Relaxed crystal structures

SrCu6In6 (Immm), relaxed in r2SCAN:
{"group": "Immm", "cell": {"a": 5.42, "b": 9.258, "c": 9.326}, "sites": [["Sr", "2a", 0, 0, 0], ["Cu", "4h", 0, 0.2632, 0.5], ["Cu", "8k", 0.25, 0.25, 0.25], ["In", "4g", 0, 0.3393, 0], ["In", "4i", 0, 0, 0.3453], ["In", "4j", 0.5, 0, 0.1895]]}

YIrCuIn (F-43m), relaxed in r2SCAN:
{"group": "F-43m", "cell": {"a": 6.644}, "sites": [["Y", "4a", 0, 0, 0], ["In", "4b", 0.5, 0.5, 0.5], ["Ir", "4c", 0.25, 0.25, 0.25], ["Cu", "4d", 0.75, 0.75, 0.75]]}

NiPtCuIn (Pmmm), relaxed in r2SCAN:
{"group": "Pmmm", "cell": {"a": 3.783, "b": 3.988, "c": 3.766}, "sites": [["In", "1a", 0, 0, 0], ["Cu", "1f", 0.5, 0.5, 0], ["Pt", "1g", 0, 0.5, 0.5], ["Ni", "1d", 0.5, 0, 0.5]]}

Cu2NiIn (Cmcm), relaxed in r2SCAN:
{"group": "Cmcm", "cell": {"a": 5.284, "b": 9.429, "c": 4.28}, "sites": [["In", "4c", 0, 0.3266, 0.25], ["Ni", "4c", 0, 0.8389, 0.25], ["Cu", "8g", 0.2369, 0.0743, 0.25]]}

IrPt3Cu2In2 (Fmmm), relaxed in r2SCAN:
{"group": "Fmmm", "cell": {"a": 8.028, "b": 8.118, "c": 7.506}, "sites": [["Ir", "4a", 0, 0, 0], ["Pt", "4b", 0, 0, 0.5], ["Pt", "8e", 0.25, 0.25, 0], ["Cu", "8c", 0, 0.25, 0.25], ["In", "8d", 0.25, 0, 0.25]]}

NiPdCuIn (Pmmm), relaxed in r2SCAN:
{"group": "Pmmm", "cell": {"a": 3.849, "b": 3.998, "c": 3.669}, "sites": [["In", "1a", 0, 0, 0], ["Cu", "1f", 0.5, 0.5, 0], ["Pd", "1g", 0, 0.5, 0.5], ["Ni", "1d", 0.5, 0, 0.5]]}

NiPd3Cu2In2 (Fmmm), relaxed in r2SCAN:
{"group": "Fmmm", "cell": {"a": 7.912, "b": 8.06, "c": 7.385}, "sites": [["Ni", "4a", 0, 0, 0], ["Pd", "4b", 0, 0, 0.5], ["Pd", "8e", 0.25, 0.25, 0], ["Cu", "8c", 0, 0.25, 0.25], ["In", "8d", 0.25, 0, 0.25]]}

LiNiCuIn (Pmmm), relaxed in r2SCAN:
{"group": "Pmmm", "cell": {"a": 3.833, "b": 3.973, "c": 3.579}, "sites": [["In", "1a", 0, 0, 0], ["Cu", "1f", 0.5, 0.5, 0], ["Li", "1g", 0, 0.5, 0.5], ["Ni", "1d", 0.5, 0, 0.5]]}

NiPd3Cu2In2 (C2/m), relaxed in r2SCAN:
{"group": "C2/m", "cell": {"a": 7.759, "b": 7.889, "c": 5.483, "beta": 135.4}, "sites": [["Ni", "2a", 0, 0, 0], ["Cu", "2b", 0, 0.5, 0], ["Pd", "2c", 0, 0, 0.5], ["Cu", "2d", 0, 0.5, 0.5], ["In", "4e", 0.25, 0.25, 0], ["Pd", "4f", 0.25, 0.25, 0.5]]}

Ni2Pd4Cu3In3 (P-1), relaxed in r2SCAN:
{"group": "P-1", "cell": {"a": 5.383, "b": 5.452, "c": 6.706, "alpha": 85.88, "beta": 87.09, "gamma": 62.52}, "sites": [["Pd", "1a", 0, 0, 0], ["Pd", "1e", 0.5, 0.5, 0], ["In", "1d", 0.5, 0, 0], ["Cu", "1c", 0, 0.5, 0], ["Ni", "2i", 0.6711, 0.6685, 0.3291], ["Pd", "2i", 0.1722, 0.1673, 0.3388], ["In", "2i", 0.1754, 0.6614, 0.3393], ["Cu", "2i", 0.666, 0.1689, 0.3366]]}

CoCu2In3 (Cmmm), relaxed in r2SCAN:
{"group": "Cmmm", "cell": {"a": 5.157, "b": 9.429, "c": 4.415}, "sites": [["In", "2a", 0, 0, 0], ["Co", "2b", 0.5, 0, 0], ["Cu", "4e", 0.25, 0.25, 0], ["In", "4j", 0, 0.3443, 0.5]]}

Ni2Pd4Cu3In3 (I4/mmm), relaxed in r2SCAN:
{"group": "I4/mmm", "cell": {"a": 4.041, "c": 21.258}, "sites": [["In", "2a", 0, 0, 0], ["In", "4e", 0, 0, 0.3266], ["Cu", "2b", 0, 0, 0.5], ["Cu", "4e", 0, 0, 0.1756], ["Ni", "4d", 0, 0.5, 0.25], ["Pd", "8g", 0, 0.5, 0.087]]}

Ni2Pd4Cu3In3 (P4/mmm), relaxed in r2SCAN:
{"group": "P4/mmm", "cell": {"a": 3.08, "c": 18.453}, "sites": [["In", "1a", 0, 0, 0], ["Pd", "2h", 0.5, 0.5, 0.0983], ["In", "2g", 0, 0, 0.1951], ["Pd", "2h", 0.5, 0.5, 0.2874], ["Cu", "2g", 0, 0, 0.3675], ["Ni", "2h", 0.5, 0.5, 0.4343], ["Cu", "1b", 0, 0, 0.5]]}
